Relaxed crystal structures

BaMn4Cl12 (Im-3), relaxed in r2SCAN+U+rVV10:
{"group": "Im-3", "cell": {"a": 9.346}, "sites": [["Ba", "2a", 0, 0, 0], ["Mn", "8c", 0.25, 0.25, 0.25], ["Cl", "24g", 0, 0.1867, 0.2975]]}

ZnMnCl4 (R-3m), relaxed in r2SCAN+U+rVV10:
{"group": "R-3m", "cell": {"a": 3.603, "c": 34.939}, "sites": [["Zn", "3a", 0, 0, 0], ["Mn", "3b", 0, 0, 0.5], ["Cl", "6c", 0, 0, 0.2076], ["Cl", "6c", 0, 0, 0.3716]]}

ZnMnCl4 (P21/c), relaxed in r2SCAN+U+rVV10:
{"group": "P2_1/c", "cell": {"a": 7.059, "b": 6.216, "c": 12.728, "beta": 92.52}, "sites": [["Zn", "4e", 0.6751, 0.3171, 0.8968], ["Mn", "4e", 0.1389, 0.9873, 0.3708], ["Cl", "4e", 0.6804, 0.1768, 0.0593], ["Cl", "4e", 0.8198, 0.6488, 0.9392], ["Cl", "4e", 0.9323, 0.1802, 0.8117], ["Cl", "4e", 0.4099, 0.3195, 0.7986]]}

PbMn2Cl6 (P-31m), relaxed in r2SCAN+U+rVV10:
{"group": "P-31m", "cell": {"a": 6.541, "c": 6.163}, "sites": [["Pb", "1a", 0, 0, 0], ["Mn", "2d", "1/3", "2/3", 0.5], ["Cl", "6k", 0.3636, 0, 0.2673]]}
